Relaxed surfaces of SnO2 (P42/mnm)

Miller indices refer to the conventional cell with roughly a = 4.8 Å, c = 3.2 Å. A slab's termination, or an adsorbate's site, needn't be the most stable one. Unless it was free, the lattice is the bulk crystal's, which may come from another functional.

A (110) slab (20 O and 10 Sn atoms), relaxed in r2SCAN+rVV10:
30
Lattice="3.2313 0 0 0 6.7755 0 0 0 30.4564" pbc="T T F"
O 0 0 7.204
Sn 1.616 0 8.361
O 1.616 2.134 8.395
O 1.616 4.642 8.395
Sn 0 3.388 8.64
O 0 0 9.804
O 0 3.388 10.625
Sn 0 0 11.837
O 1.616 1.329 11.888
Sn 1.616 3.388 11.941
O 1.616 5.446 11.888
O 0 3.388 13.197
O 0 0 13.919
Sn 1.616 0 15.228
O 1.616 2.078 15.228
Sn 0 3.388 15.228
O 1.616 4.697 15.228
O 0 0 16.538
O 0 3.388 17.26
Sn 1.616 3.388 18.516
Sn 0 0 18.619
O 1.616 1.329 18.568
O 1.616 5.446 18.568
O 0 3.388 19.831
O 0 0 20.652
Sn 0 3.388 21.817
Sn 1.616 0 22.096
O 1.616 2.134 22.061
O 1.616 4.642 22.061
O 0 0 23.252

A (100) slab (12 O and 6 Sn atoms), relaxed in r2SCAN+rVV10:
18
Lattice="3.2313 0 0 0 4.791 0 0 0 28.1139" pbc="T T F"
O 1.616 4.087 7.142
Sn 0 4.689 8.166
O 1.616 1.006 9.024
O 0 3.32 9.654
Sn 1.616 2.358 10.542
O 0 1.426 11.448
O 1.616 3.826 11.975
Sn 0 4.752 12.885
O 1.616 0.886 13.798
O 0 3.281 14.316
Sn 1.616 2.356 15.229
O 0 1.431 16.139
O 1.616 3.822 16.666
Sn 0 4.754 17.572
O 1.616 0.925 18.46
O 0 3.401 19.09
Sn 1.616 2.293 19.948
O 0 1.691 20.972

A (110) slab (28 O and 14 Sn atoms), relaxed in r2SCAN+rVV10 with the first 8 atoms held:
42
Lattice="3.2313 0 0 0 6.7755 0 0 0 37.2319" pbc="T T F"
O 0 0 16.541
O 0 3.388 17.303
Sn 0 0 18.616
O 1.616 1.313 18.616
Sn 1.616 3.388 18.616
O 1.616 5.463 18.616
O 0 3.388 19.929
O 0 0 20.691
O 0 0 7.22
Sn 1.616 0 8.376
O 1.616 2.134 8.423
O 1.616 4.641 8.423
Sn 0 3.388 8.673
O 0 0 9.82
O 0 3.388 10.659
Sn 0 0 11.85
O 1.616 1.329 11.909
O 1.616 5.447 11.909
Sn 1.616 3.388 11.978
O 0 3.388 13.234
O 0 0 13.929
Sn 1.616 0 15.23
O 1.616 2.076 15.255
Sn 0 3.388 15.274
O 1.616 4.699 15.255
Sn 1.616 0 22.002
O 1.616 2.076 21.977
Sn 0 3.388 21.958
O 1.616 4.699 21.977
O 0 0 23.303
O 0 3.388 23.998
O 1.616 1.329 25.322
Sn 1.616 3.388 25.254
O 1.616 5.447 25.322
Sn 0 0 25.382
O 0 3.388 26.573
O 0 0 27.412
Sn 0 3.388 28.559
O 1.616 2.134 28.809
O 1.616 4.641 28.809
Sn 1.616 0 28.855
O 0 0 30.012
